Relaxed structures from a DFT study of Mn on Cd's site in Mg3CdTe4 (P-43m)

They can include metastable forms and reference structures, such as a clean host or a free molecule. Learned potentials proposed many of the starting structures, and made any amorphous part.

A periodic cell (6 Cd, 18 Mg and 24 Te atoms), relaxed in r2SCAN+rVV10:
48
Lattice="6.4584 -6.4584 6.4584 6.4584 -6.4584 -6.4584 6.4584 12.9167 0" pbc="T T T"
Te 8.094 -4.823 -4.825
Te 11.284 -1.635 -4.823
Te 8.091 1.636 -4.823
Te 11.281 4.824 -4.825
Mg 9.686 -6.457 -3.228
Mg 6.46 -3.227 -3.231
Mg 9.687 0 -3.231
Mg 6.458 3.229 -3.228
Mg 12.914 3.228 -3.231
Mg 9.689 6.458 -3.228
Te 4.824 -4.82 -1.635
Te 11.281 -4.821 -1.633
Te 8.095 -1.634 -1.636
Te 14.553 -1.638 -1.635
Te 4.822 1.637 -1.633
Te 11.28 1.633 -1.634
Te 8.095 4.821 -1.635
Te 14.551 4.819 -1.637
Te 8.093 11.278 -1.637
Mg 9.687 -9.688 0.001
Cd 6.459 -6.459 -0.003
Cd 12.916 -6.46 -0.001
Mg 3.229 -3.229 0.001
Mg 9.688 -3.227 0.001
Mg 16.146 -3.231 0.001
Cd 6.458 -0.001 -0.001
Cd 12.919 -0.001 -0.001
Mg 3.229 3.231 0.001
Mg 9.687 3.228 0.001
Cd 6.46 6.458 0
Te 11.279 -8.092 1.637
Te 8.094 -4.823 1.633
Te 4.821 -1.633 1.637
Te 11.284 -1.635 1.636
Te 8.091 1.636 1.636
Te 14.553 1.634 1.637
Te 11.281 4.824 1.633
Te 8.095 8.093 1.637
Mg 9.686 -6.457 3.231
Mg 6.46 -3.227 3.228
Mg 9.687 0.001 3.227
Mg 6.458 3.229 3.23
Mg 12.914 3.228 3.228
Mg 9.689 6.458 3.231
Te 4.824 -4.82 4.823
Te 8.095 -1.634 4.823
Te 11.28 1.633 4.824
Cd 6.459 -6.459 6.455

A periodic cell (5 Cd, 18 Mg, 1 Mn and 24 Te atoms, charge +3, net moment 2 μB), relaxed in r2SCAN+rVV10:
48
Lattice="6.4584 -6.4584 6.4584 6.4584 -6.4584 -6.4584 6.4584 12.9167 0" pbc="T T T"
Te 8.026 -4.906 -4.956
Te 11.327 4.913 -4.947
Te 11.287 -1.653 -4.83
Te 8.087 1.652 -4.829
Mg 6.416 -3.213 -3.254
Mg 9.689 0.002 -3.273
Mg 12.952 3.217 -3.257
Mg 9.71 -6.501 -3.242
Mg 9.661 6.511 -3.239
Te 11.244 -4.822 -1.658
Te 8.113 -1.666 -1.686
Te 11.271 1.661 -1.685
Te 8.131 4.821 -1.661
Te 14.549 4.818 -1.656
Te 4.827 -4.818 -1.648
Te 14.5 -1.614 -1.606
Te 4.876 1.611 -1.604
Te 1.563 -1.536 -1.507
Te 17.786 1.55 -1.513
Mg 3.279 3.25 -0.053
Cd 6.46 -6.461 -0.018
Cd 12.887 -6.415 -0.004
Mg 16.095 -3.252 -0.049
Mg 3.265 -3.249 0.037
Mg 9.688 -3.218 -0.003
Cd 6.518 -0.047 -0.002
Cd 12.856 0.039 0.001
Mn 19.356 0.005 0.013
Mg 9.69 3.215 -0.012
Mg 16.105 3.256 0.045
Cd 6.495 6.411 -0.005
Te 11.254 -8.061 1.641
Te 8.084 -4.837 1.637
Te 8.113 1.63 1.646
Te 11.287 4.835 1.633
Te 8.118 8.07 1.637
Te 4.868 -1.667 1.66
Te 11.263 -1.628 1.652
Te 14.497 1.672 1.665
Mg 12.918 -3.219 3.22
Mg 6.455 3.216 3.218
Mg 9.673 6.403 3.247
Mg 9.698 -6.404 3.254
Mg 6.521 -3.24 3.27
Mg 9.685 -0.002 3.255
Mg 12.846 3.24 3.274
Te 8.079 -1.617 4.87
Te 11.293 1.613 4.874

A periodic cell (5 Cd, 18 Mg, 1 Mn and 24 Te atoms, charge +3, net moment 4 μB), relaxed in r2SCAN+rVV10 with forces of up to 0.11 eV/Å left:
48
Lattice="6.4584 -6.4584 6.4584 6.4584 -6.4584 -6.4584 6.4584 12.9167 0" pbc="T T T"
Te 8.031 -4.96 -4.97
Te 11.326 4.975 -4.967
Te 11.277 -1.655 -4.83
Te 8.089 1.66 -4.83
Mg 9.725 -6.525 -3.257
Mg 6.412 -3.262 -3.302
Mg 9.683 -0.001 -3.252
Mg 12.951 3.261 -3.308
Mg 9.644 6.531 -3.248
Te 4.843 -4.836 -1.657
Te 11.227 -4.827 -1.662
Te 8.095 -1.703 -1.705
Te 11.277 1.702 -1.706
Te 8.144 4.828 -1.658
Te 14.529 4.835 -1.668
Te 14.479 -1.602 -1.613
Te 4.894 1.602 -1.61
Te 1.628 -1.53 -1.463
Te 17.743 1.536 -1.452
Mg 16.091 -3.226 -0.057
Mg 3.283 3.227 -0.06
Cd 6.46 -6.461 0.002
Cd 12.889 -6.41 -0.005
Mg 3.311 -3.271 0.019
Mg 9.666 -3.238 0.018
Cd 6.528 -0.066 -0.004
Cd 12.846 0.06 -0.004
Mg 9.707 3.236 0.017
Mg 16.058 3.276 0.025
Cd 6.489 6.405 -0.002
Te 11.248 -8.08 1.63
Te 11.263 -1.614 1.636
Te 8.103 1.619 1.634
Te 8.126 8.086 1.632
Te 8.086 -4.855 1.66
Te 4.895 -1.706 1.679
Te 14.474 1.705 1.678
Te 11.287 4.854 1.66
Mg 9.725 -6.41 3.245
Mg 12.919 -3.204 3.233
Mg 6.453 3.208 3.231
Mg 9.654 6.41 3.247
Mg 6.52 -3.289 3.303
Mg 9.683 0.001 3.267
Mg 12.852 3.285 3.302
Te 8.073 -1.627 4.876
Te 11.299 1.628 4.88
Mn 12.915 6.455 6.423

A periodic cell (5 Cd, 18 Mg, 1 Mn and 24 Te atoms, charge +1, net moment 4 μB), relaxed in r2SCAN+rVV10:
48
Lattice="6.4584 -6.4584 6.4584 6.4584 -6.4584 -6.4584 6.4584 12.9167 0" pbc="T T T"
Te 8.053 -4.861 -4.986
Te 11.307 4.872 -4.988
Te 11.305 -1.621 -4.817
Te 8.065 1.624 -4.819
Mg 9.688 -6.492 -3.304
Mg 6.44 -3.23 -3.297
Mg 12.928 3.235 -3.303
Mg 9.681 6.494 -3.301
Mg 9.685 0.002 -3.237
Te 4.849 -4.848 -1.685
Te 11.231 -4.84 -1.678
Te 8.104 -1.689 -1.677
Te 11.269 1.692 -1.679
Te 8.141 4.838 -1.678
Te 14.522 4.847 -1.69
Te 14.5 -1.626 -1.606
Te 4.873 1.625 -1.602
Te 11.304 -11.306 -1.46
Te 8.06 11.312 -1.466
Cd 12.867 -6.439 -0.005
Mg 3.303 -3.3 0.025
Mg 9.677 -3.257 0.011
Mg 16.077 -3.281 -0.038
Cd 6.512 -0.049 0
Cd 12.862 0.047 -0.005
Mg 3.295 3.281 -0.036
Mg 9.696 3.256 0.011
Mg 16.064 3.305 0.034
Cd 6.509 6.435 -0.003
Cd 12.916 6.457 0.006
Te 11.268 -1.635 1.621
Te 8.103 1.638 1.624
Te 11.226 -8.055 1.662
Te 8.083 -4.85 1.672
Te 4.876 -1.696 1.656
Te 14.492 1.692 1.654
Te 11.29 4.849 1.672
Te 8.146 8.061 1.661
Mg 12.915 -3.213 3.227
Mg 9.687 0.001 3.218
Mg 6.454 3.214 3.226
Mg 9.677 -6.426 3.313
Mg 6.505 -3.253 3.304
Mg 12.87 3.25 3.304
Mg 9.696 6.425 3.31
Te 8.092 -1.603 4.852
Te 11.283 1.602 4.856
Mn 6.455 -6.456 6.452

A periodic cell (5 Cd, 18 Mg, 1 Mn and 24 Te atoms, charge -1, net moment 4 μB), relaxed in r2SCAN+rVV10:
48
Lattice="6.4584 -6.4584 6.4584 6.4584 -6.4584 -6.4584 6.4584 12.9167 0" pbc="T T T"
Te 8.033 -4.874 -4.867
Te 11.348 4.875 -4.873
Te 11.27 -1.653 -4.824
Te 8.096 1.651 -4.824
Mg 9.655 -6.46 -3.26
Mg 6.452 -3.258 -3.254
Mg 12.92 3.255 -3.255
Mg 9.715 6.452 -3.267
Mg 12.909 -3.23 -3.226
Mg 9.687 0.001 -3.237
Mg 6.46 3.233 -3.228
Te 11.257 -4.825 -1.656
Te 8.09 -1.645 -1.654
Te 11.283 1.647 -1.65
Te 8.116 4.821 -1.662
Te 14.546 -1.632 -1.625
Te 4.826 1.633 -1.629
Te 14.569 4.801 -1.636
Te 11.257 8.113 -1.637
Cd 12.892 -6.463 0.008
Mg 3.198 -3.199 -0.017
Mg 9.68 -3.229 0.001
Mg 16.169 -3.198 0.023
Cd 6.454 -0.02 -0.003
Cd 12.916 0.017 0.001
Mg 3.202 3.2 0.019
Mg 9.693 3.236 0.003
Mg 16.169 3.192 -0.022
Cd 6.479 6.457 0.005
Cd 12.91 6.455 -0.013
Te 8.098 -4.817 1.646
Te 4.821 -1.646 1.64
Te 11.277 -1.629 1.634
Te 8.088 1.635 1.629
Te 14.546 1.647 1.642
Te 11.255 -8.106 1.652
Te 11.266 4.826 1.658
Te 8.114 8.101 1.654
Mg 6.45 -3.247 3.247
Mg 9.684 0.007 3.235
Mg 9.664 -6.473 3.256
Mg 12.922 3.256 3.252
Mg 9.707 6.487 3.272
Te 8.095 -1.639 4.823
Te 11.277 1.644 4.825
Te 4.896 -4.872 4.877
Te 14.49 4.878 4.871
Mn 6.458 -6.458 6.457

A periodic cell (5 Cd, 18 Mg, 1 Mn and 24 Te atoms, charge -3), relaxed in r2SCAN+rVV10 with forces of up to 0.16 eV/Å left:
48
Lattice="6.4584 -6.4584 6.4584 6.4584 -6.4584 -6.4584 6.4584 12.9167 0" pbc="T T T"
Te 7.894 -5.025 -5.027
Te 11.425 4.86 -4.87
Te 11.248 -1.677 -4.836
Te 8.109 1.676 -4.838
Mg 9.585 -6.421 -3.33
Mg 6.478 -3.321 -3.326
Mg 9.69 0.008 -3.258
Mg 12.948 3.251 -3.253
Mg 9.753 6.43 -3.303
Mg 12.898 -3.234 -3.234
Mg 6.454 3.212 -3.226
Te 11.246 -4.846 -1.686
Te 8.088 -1.66 -1.69
Te 11.294 1.638 -1.659
Te 8.111 4.825 -1.696
Te 8.166 -8.153 -1.64
Te 14.567 -1.642 -1.649
Te 4.791 1.625 -1.646
Te 11.224 8.148 -1.648
Mg 16.243 3.116 -0.077
Cd 12.91 6.441 -0.071
Mg 9.569 9.785 -0.074
Cd 12.89 -6.508 0.023
Mg 9.666 -3.261 -0.017
Mg 16.218 -3.167 0.036
Cd 6.424 -0.032 -0.023
Cd 12.931 0 0.005
Mg 9.691 3.243 -0.027
Cd 6.482 6.485 0.024
Mn 19.203 -0.059 0.055
Mg 3.126 3.132 0.063
Te 8.086 -4.825 1.641
Te 11.261 -1.658 1.631
Te 4.786 -1.638 1.616
Te 8.088 1.628 1.608
Te 14.558 1.654 1.644
Te 11.213 -8.138 1.678
Te 11.259 4.81 1.652
Te 8.159 8.104 1.686
Mg 6.409 -3.257 3.229
Mg 9.669 -0.016 3.233
Mg 9.587 -6.534 3.295
Mg 12.972 3.308 3.293
Mg 9.774 6.527 3.315
Te 8.097 -1.677 4.793
Te 11.263 1.65 4.787
Te 5.057 -4.941 4.921
Te 7.885 -7.878 5.004

A periodic cell (5 Cd, 18 Mg, 1 Mn and 24 Te atoms, charge -3, net moment 4 μB), relaxed in r2SCAN+rVV10:
48
Lattice="6.4584 -6.4584 6.4584 6.4584 -6.4584 -6.4584 6.4584 12.9167 0" pbc="T T T"
Mn 12.912 6.46 -6.444
Te 8.014 -4.893 -4.885
Te 11.357 4.895 -4.88
Te 11.233 -1.687 -4.8
Te 8.128 1.699 -4.799
Mg 9.66 -6.442 -3.273
Mg 6.453 -3.263 -3.255
Mg 12.917 3.264 -3.252
Mg 9.713 6.453 -3.273
Mg 12.905 -3.233 -3.234
Mg 9.687 0.011 -3.243
Te 8.153 -8.146 -1.674
Te 11.251 -4.804 -1.682
Te 8.096 -1.647 -1.676
Te 14.564 -1.649 -1.659
Te 11.286 1.65 -1.661
Te 8.124 4.801 -1.694
Te 11.225 8.147 -1.662
Te 11.368 -11.347 -1.551
Te 4.814 1.64 -1.645
Cd 12.907 -6.488 0.026
Mg 3.187 -3.185 -0.012
Mg 9.68 -3.231 -0.012
Mg 16.187 -3.182 0.015
Cd 6.457 -0.013 -0.002
Cd 12.927 -0.009 0
Mg 3.187 3.183 0.014
Mg 9.687 3.234 -0.012
Mg 16.179 3.19 -0.009
Cd 12.919 6.448 -0.033
Cd 6.486 6.472 0.028
Te 4.818 -1.654 1.649
Te 11.259 -1.643 1.645
Te 8.101 1.646 1.639
Te 14.545 1.661 1.65
Te 11.217 -8.13 1.71
Te 8.109 -4.79 1.657
Te 11.252 4.794 1.662
Te 8.15 8.137 1.709
Mg 6.44 -3.262 3.248
Mg 12.912 -3.225 3.23
Mg 9.684 0.005 3.242
Mg 9.631 -6.476 3.276
Mg 12.924 3.265 3.255
Mg 9.735 6.482 3.274
Te 8.114 -1.679 4.784
Te 11.265 1.668 4.801
Te 14.457 4.895 4.907

A periodic cell (5 Cd, 18 Mg, 1 Mn and 24 Te atoms, charge -2, net moment 1 μB), relaxed in r2SCAN+rVV10:
48
Lattice="6.4584 -6.4584 6.4584 6.4584 -6.4584 -6.4584 6.4584 12.9167 0" pbc="T T T"
Mn 12.901 6.426 -6.456
Te 7.965 -4.927 -4.919
Te 11.355 4.92 -4.902
Te 11.243 -1.677 -4.823
Te 8.099 1.659 -4.826
Mg 9.618 -6.444 -3.291
Mg 6.458 -3.274 -3.277
Mg 12.9 3.286 -3.278
Mg 9.727 6.453 -3.279
Mg 12.904 -3.226 -3.229
Mg 9.688 0.003 -3.242
Te 11.247 -4.822 -1.679
Te 8.092 -1.65 -1.669
Te 11.285 1.652 -1.657
Te 8.119 4.818 -1.678
Te 4.785 -4.782 -1.647
Te 14.546 -1.625 -1.639
Te 4.816 1.641 -1.647
Te 14.567 4.8 -1.649
Te 11.387 -11.357 -1.534
Cd 12.888 -6.474 0.003
Mg 9.681 -3.233 -0.007
Mg 16.177 -3.172 0.033
Cd 6.447 -0.017 -0.012
Cd 12.931 0.028 0.004
Mg 3.164 3.165 0.028
Mg 9.693 3.243 -0.004
Mg 16.181 3.185 -0.038
Cd 6.474 6.468 0.015
Cd 12.905 6.463 -0.016
Mg 9.627 9.745 -0.037
Te 8.096 -4.792 1.65
Te 4.809 -1.637 1.636
Te 11.275 -1.626 1.627
Te 8.09 1.639 1.626
Te 14.547 1.665 1.649
Te 11.239 -8.108 1.666
Te 11.251 4.824 1.663
Te 8.123 8.122 1.675
Mg 12.92 -3.223 3.225
Mg 9.685 0.011 3.24
Mg 9.633 -6.481 3.26
Mg 6.413 -3.259 3.259
Mg 12.935 3.289 3.267
Mg 9.732 6.518 3.29
Te 8.096 -1.649 4.805
Te 11.267 1.668 4.813
Te 7.995 -7.982 4.903

A periodic cell (5 Cd, 18 Mg, 1 Mn and 24 Te atoms, charge -2, net moment 3 μB), relaxed in r2SCAN+rVV10:
48
Lattice="6.4584 -6.4584 6.4584 6.4584 -6.4584 -6.4584 6.4584 12.9167 0" pbc="T T T"
Mn 6.459 -6.459 -6.446
Te 8.017 -4.887 -4.882
Te 11.353 4.883 -4.886
Te 11.255 -1.666 -4.812
Te 8.108 1.668 -4.813
Mg 9.651 -6.446 -3.27
Mg 6.456 -3.257 -3.256
Mg 12.912 3.258 -3.255
Mg 9.721 6.447 -3.273
Mg 12.908 -3.232 -3.231
Mg 9.684 0.003 -3.239
Mg 6.457 3.233 -3.228
Te 11.252 -4.817 -1.673
Te 8.091 -1.647 -1.662
Te 11.282 1.647 -1.657
Te 8.12 4.815 -1.68
Te 11.365 -11.341 -1.556
Te 14.561 -1.646 -1.648
Te 4.812 1.644 -1.639
Te 14.582 4.791 -1.649
Te 11.247 8.126 -1.643
Cd 6.46 -6.461 -0.022
Cd 12.898 -6.473 0.008
Mg 3.191 -3.193 -0.012
Mg 9.683 -3.23 -0.008
Mg 16.175 -3.197 0.017
Cd 6.45 -0.012 -0.002
Cd 12.928 0.005 -0.005
Mg 3.191 3.194 0.021
Mg 9.687 3.235 -0.009
Mg 16.178 3.195 -0.013
Cd 6.484 6.468 0.014
Te 8.101 -4.808 1.645
Te 11.272 -1.636 1.637
Te 8.097 1.642 1.637
Te 11.265 4.816 1.645
Te 11.238 -8.107 1.683
Te 4.818 -1.652 1.652
Te 14.549 1.656 1.651
Te 8.133 8.112 1.688
Mg 9.687 0.004 3.237
Mg 9.641 -6.478 3.274
Mg 6.443 -3.257 3.253
Mg 12.923 3.261 3.251
Mg 9.731 6.486 3.278
Te 8.107 -1.657 4.804
Te 11.27 1.654 4.811
Te 14.467 4.884 4.897

A periodic cell (5 Cd, 18 Mg, 1 Mn and 24 Te atoms, net moment 5 μB), relaxed in r2SCAN+rVV10:
48
Lattice="6.4584 -6.4584 6.4584 6.4584 -6.4584 -6.4584 6.4584 12.9167 0" pbc="T T T"
Te 8.045 -4.871 -4.881
Te 11.324 4.872 -4.88
Te 11.283 -1.638 -4.828
Te 8.085 1.64 -4.828
Mg 9.668 -6.462 -3.255
Mg 6.458 -3.242 -3.256
Mg 12.91 3.242 -3.255
Mg 9.701 6.464 -3.254
Mg 12.913 -3.233 -3.229
Mg 9.684 0.001 -3.239
Te 11.259 -4.827 -1.651
Te 8.094 -1.648 -1.651
Te 8.113 4.826 -1.651
Te 11.319 -11.321 -1.574
Te 4.825 -4.82 -1.64
Te 1.594 -1.594 -1.575
Te 14.541 -1.632 -1.627
Te 4.832 1.632 -1.624
Te 11.276 1.648 -1.65
Te 14.546 4.82 -1.641
Cd 6.458 -6.459 0
Cd 12.895 -6.451 -0.005
Mg 3.229 -3.23 0
Mg 9.679 -3.234 0.005
Mg 16.148 -3.222 0.003
Cd 6.466 -0.023 -0.001
Cd 12.907 0.021 -0.003
Mg 3.222 3.223 0.002
Mg 9.692 3.235 0.006
Mg 16.141 3.23 0.001
Cd 6.478 6.448 -0.002
Te 11.267 -8.084 1.642
Te 8.087 -4.83 1.646
Te 4.831 -1.65 1.646
Te 11.279 -1.63 1.629
Te 8.091 1.633 1.631
Te 14.537 1.652 1.647
Te 11.284 4.831 1.646
Te 8.105 8.085 1.643
Mg 12.914 -3.224 3.23
Mg 9.688 0.003 3.23
Mg 9.674 -6.46 3.257
Mg 6.456 -3.244 3.257
Mg 12.915 3.247 3.259
Mg 9.698 6.462 3.257
Te 8.091 -1.626 4.831
Te 11.285 1.629 4.835
Mn 12.914 6.458 6.452

A periodic cell (5 Cd, 18 Mg, 1 Mn and 24 Te atoms, charge +2, net moment 3 μB), relaxed in r2SCAN+rVV10 with forces of up to 0.11 eV/Å left:
48
Lattice="6.4584 -6.4584 6.4584 6.4584 -6.4584 -6.4584 6.4584 12.9167 0" pbc="T T T"
Te 8.027 -4.938 -4.96
Te 11.329 4.953 -4.96
Te 11.273 -1.656 -4.826
Te 8.093 1.656 -4.827
Mg 9.726 -6.521 -3.254
Mg 6.415 -3.238 -3.286
Mg 9.683 0.001 -3.252
Mg 12.947 3.241 -3.289
Mg 9.64 6.524 -3.249
Te 4.839 -4.836 -1.662
Te 11.235 -4.827 -1.664
Te 8.099 -1.691 -1.693
Te 11.273 1.69 -1.696
Te 8.134 4.826 -1.66
Te 14.529 4.836 -1.67
Te 14.489 -1.609 -1.614
Te 4.884 1.605 -1.608
Te 1.614 -1.557 -1.471
Te 17.758 1.564 -1.459
Mg 16.088 -3.239 -0.061
Mg 3.283 3.238 -0.063
Cd 6.458 -6.459 0
Cd 12.89 -6.412 -0.008
Mg 3.302 -3.283 0.035
Mg 9.678 -3.231 0.008
Cd 6.523 -0.059 0.007
Cd 12.852 0.055 0.001
Mg 9.695 3.231 0.007
Mg 16.066 3.288 0.042
Cd 6.485 6.409 0
Te 11.254 -8.067 1.631
Te 11.267 -1.626 1.637
Te 8.108 1.628 1.638
Te 8.119 8.075 1.635
Te 8.088 -4.852 1.661
Te 4.881 -1.7 1.665
Te 14.485 1.696 1.662
Te 11.285 4.852 1.661
Mg 12.916 -3.212 3.227
Mg 9.689 0.002 3.245
Mg 6.453 3.212 3.224
Mg 9.721 -6.418 3.257
Mg 6.516 -3.264 3.291
Mg 12.861 3.263 3.29
Mg 9.656 6.419 3.259
Te 8.082 -1.621 4.864
Te 11.295 1.624 4.871
Mn 12.916 6.456 6.423

A periodic cell (11 Cd, 36 Mg, 1 Mn and 48 Te atoms, charge +1, net moment 4 μB), relaxed in r2SCAN+rVV10:
96
Lattice="6.4584 12.9167 6.4584 6.4584 6.4584 -12.9167 -6.4584 12.9167 -6.4584" pbc="T T T"
Mg 3.226 12.909 -16.123
Te 4.818 14.563 -14.553
Te 1.614 17.755 -14.58
Mn 6.454 6.461 -12.912
Mg 3.208 9.707 -12.881
Cd -0.027 12.941 -12.91
Mg 3.213 16.166 -12.938
Cd -0.002 19.377 -12.92
Mg 3.223 22.597 -12.921
Cd 6.453 25.818 -12.914
Te 4.825 11.303 -11.278
Te 1.633 14.562 -11.29
Te -1.639 17.747 -11.281
Te 4.805 17.751 -11.294
Te 1.623 21.009 -11.284
Te 8.093 21.011 -11.266
Te 4.815 24.186 -11.284
Te 8.082 27.441 -11.267
Mg -0.018 9.693 -9.665
Mg 6.462 9.676 -9.721
Mg 3.225 12.937 -9.683
Mg 0.005 16.162 -9.693
Mg 6.441 16.157 -9.705
Mg 3.22 19.384 -9.688
Mg 9.691 19.394 -9.655
Mg 6.449 22.604 -9.68
Mg 3.224 25.83 -9.692
Mg 6.443 29.073 -9.712
Mg -3.248 12.92 -9.646
Te 4.836 8.076 -8.12
Te 1.642 11.281 -8.095
Te 8.094 11.261 -8.116
Te -1.615 14.552 -8.094
Te 4.825 14.562 -8.091
Te 8.066 17.747 -8.1
Te 1.63 17.751 -8.082
Te 4.807 21.015 -8.085
Te 1.629 24.208 -8.084
Te 8.072 24.197 -8.071
Te 4.8 27.486 -8.103
Te 11.315 20.971 -8.003
Mg 3.243 9.678 -6.476
Cd 0.015 12.92 -6.454
Cd 6.457 12.906 -6.479
Mg 9.665 16.134 -6.493
Mg -3.218 16.164 -6.482
Mg 3.226 16.152 -6.454
Cd 6.436 19.381 -6.457
Mg 3.216 3.222 -6.434
Cd 0.014 6.441 -6.443
Mg -3.217 9.67 -6.409
Cd 0.004 19.399 -6.447
Mg 3.219 22.614 -6.449
Te -4.862 14.507 -4.905
Te 11.319 17.771 -4.911
Te 1.641 8.098 -4.829
Te -1.612 11.283 -4.811
Te 4.828 11.276 -4.834
Te 1.642 14.55 -4.82
Te 8.09 14.544 -4.836
Te -1.629 17.737 -4.83
Te 4.816 17.743 -4.815
Te 1.637 21.025 -4.795
Te 8.065 21.01 -4.812
Te 4.802 24.207 -4.802
Mg -3.237 12.93 -3.253
Mg 9.693 19.37 -3.255
Mg -0.01 3.221 -3.189
Mg 3.237 6.478 -3.227
Mg 0.021 9.693 -3.212
Mg 6.461 9.694 -3.227
Mg 3.241 12.917 -3.229
Mg -0.001 16.142 -3.23
Mg 6.455 16.14 -3.233
Mg 3.221 19.372 -3.212
Mg 0.001 22.618 -3.193
Te 1.633 4.844 -1.635
Te 4.825 8.109 -1.622
Te 1.652 11.29 -1.619
Te 4.829 14.55 -1.627
Te -1.643 14.551 -1.643
Te 1.631 17.724 -1.625
Te 8.106 17.726 -1.644
Te -1.636 20.989 -1.638
Te 4.819 20.996 -1.61
Te 1.591 24.23 -1.537
Cd 0 6.486 0.001
Mg 3.246 9.709 0.026
Cd 0 12.926 0.001
Cd 6.457 12.922 0.01
Mg 3.231 16.14 0.011
Te 1.64 8.105 1.639
Te 4.838 11.303 1.672
Te 8.076 14.54 1.667
Te 4.825 17.724 1.656
Mg 3.226 6.454 3.216

A periodic cell (12 Cd, 36 Mg and 48 Te atoms), relaxed in r2SCAN+rVV10:
96
Lattice="6.4584 12.9167 6.4584 6.4584 6.4584 -12.9167 -6.4584 12.9167 -6.4584" pbc="T T T"
Mg 0 16.146 -16.147
Te 1.636 17.738 -14.552
Mg 3.229 9.688 -12.916
Cd 0.001 12.916 -12.918
Mg 3.229 16.146 -12.916
Cd 0.001 19.374 -12.918
Mg 3.229 22.604 -12.916
Te 4.823 11.282 -11.281
Te 1.635 14.552 -11.281
Te -1.636 17.741 -11.281
Te 4.823 17.741 -11.281
Te 1.635 21.01 -11.281
Te 4.823 24.199 -11.281
Mg 3.229 6.459 -9.687
Mg 0 9.688 -9.688
Mg 6.458 9.688 -9.688
Mg -3.229 12.917 -9.687
Mg 3.229 12.917 -9.687
Mg -0.001 16.146 -9.688
Mg 6.458 16.146 -9.688
Mg 3.229 19.376 -9.687
Mg 6.458 22.604 -9.688
Mg 3.229 25.834 -9.687
Te 4.823 8.094 -8.093
Te 1.636 11.28 -8.094
Te 8.095 11.28 -8.094
Te -1.635 14.553 -8.093
Te 4.823 14.553 -8.093
Te 1.636 17.738 -8.094
Te 8.095 17.738 -8.094
Te 4.823 21.011 -8.093
Te 1.636 24.197 -8.094
Te 8.095 24.197 -8.094
Te 4.823 27.47 -8.093
Mg 3.229 3.229 -6.457
Cd 0.001 6.457 -6.46
Mg -3.229 9.688 -6.457
Mg 3.229 9.688 -6.457
Cd 0.001 12.916 -6.46
Cd 6.459 12.916 -6.46
Mg -3.229 16.146 -6.457
Mg 3.229 16.146 -6.457
Mg 9.687 16.146 -6.457
Cd 0.001 19.374 -6.46
Cd 6.459 19.374 -6.46
Mg 3.229 22.604 -6.457
Te 1.635 8.093 -4.823
Te -1.636 11.282 -4.823
Te 4.823 11.283 -4.823
Te -4.823 14.552 -4.823
Te 1.635 14.552 -4.823
Te 8.093 14.552 -4.823
Te -1.636 17.741 -4.823
Te 4.823 17.741 -4.823
Te 11.281 17.741 -4.823
Te 1.635 21.01 -4.823
Te 8.093 21.01 -4.823
Te 4.823 24.199 -4.823
Mg 0 3.229 -3.23
Mg -3.229 6.459 -3.229
Mg 3.229 6.459 -3.229
Mg -0.001 9.688 -3.23
Mg 6.458 9.688 -3.23
Mg -3.229 12.917 -3.229
Mg 3.229 12.917 -3.229
Mg 0 16.146 -3.23
Mg 6.458 16.146 -3.23
Mg 3.229 19.376 -3.229
Mg -0.001 22.604 -3.23
Te 1.636 4.822 -1.636
Te -1.635 8.094 -1.634
Te 4.823 8.094 -1.634
Te 1.636 11.28 -1.636
Te -1.635 14.553 -1.634
Te 4.823 14.553 -1.634
Te 1.636 17.738 -1.636
Te 8.095 17.738 -1.636
Te -1.635 21.011 -1.634
Te 4.823 21.011 -1.634
Te 1.636 24.197 -1.636
Cd 0.001 -0.001 -0.001
Cd 0.001 6.457 -0.001
Mg 3.229 9.688 0.001
Cd 0.001 12.916 -0.001
Cd 6.459 12.916 -0.001
Mg 3.229 16.146 0.001
Cd 0.001 19.374 -0.001
Te 1.635 8.093 1.635
Te 4.823 11.283 1.635
Te 1.635 14.552 1.635
Te 8.093 14.552 1.635
Te 4.823 17.741 1.635
Te 1.635 21.01 1.635
Mg 3.229 6.459 3.229
Mg 3.229 12.917 3.229
Te 4.823 14.553 4.824
